Relaxed surfaces of CrPO5 (P4/n)

Miller indices refer to the conventional cell with roughly a = 5.9 Å, c = 4.4 Å. A slab's termination, or an adsorbate's site, needn't be the most stable one. Unless it was free, the lattice is the bulk crystal's, which may come from another functional.

A (001) slab (6 Cr, 30 O and 6 P atoms, net moment 6 μB), relaxed in r2SCAN with the first 16 atoms held:
42
Lattice="5.8675 0 0 0 5.8675 0 0 0 29.4206" pbc="T T F"
O 1.467 1.467 11.827
O 4.401 4.401 12.906
Cr 1.467 1.467 13.365
O 5.576 1.065 13.814
O 3.225 1.869 13.814
O 1.065 3.225 13.814
O 1.869 5.576 13.814
P 4.401 1.467 14.71
P 1.467 4.401 14.71
O 3.999 0.291 15.607
O 4.802 2.643 15.607
O 2.643 3.999 15.607
O 0.291 4.802 15.607
Cr 4.401 4.401 16.056
O 1.467 1.467 16.515
O 4.401 4.401 17.593
O 1.467 1.467 7.136
Cr 1.467 1.467 8.667
O 5.573 1.051 9.119
O 3.228 1.883 9.119
O 1.051 3.228 9.119
O 1.883 5.573 9.119
P 4.401 1.467 10.013
P 1.467 4.401 10.013
O 3.994 0.289 10.908
O 4.807 2.645 10.908
O 2.645 3.994 10.908
O 0.289 4.807 10.908
Cr 4.401 4.401 11.369
Cr 1.467 1.467 18.052
O 5.578 1.061 18.512
O 3.223 1.873 18.512
O 1.061 3.223 18.512
O 1.873 5.578 18.512
P 4.401 1.467 19.408
P 1.467 4.401 19.408
O 3.984 0.294 20.302
O 4.817 2.64 20.302
O 2.64 3.984 20.302
O 0.294 4.817 20.302
Cr 4.401 4.401 20.754
O 4.401 4.401 22.284
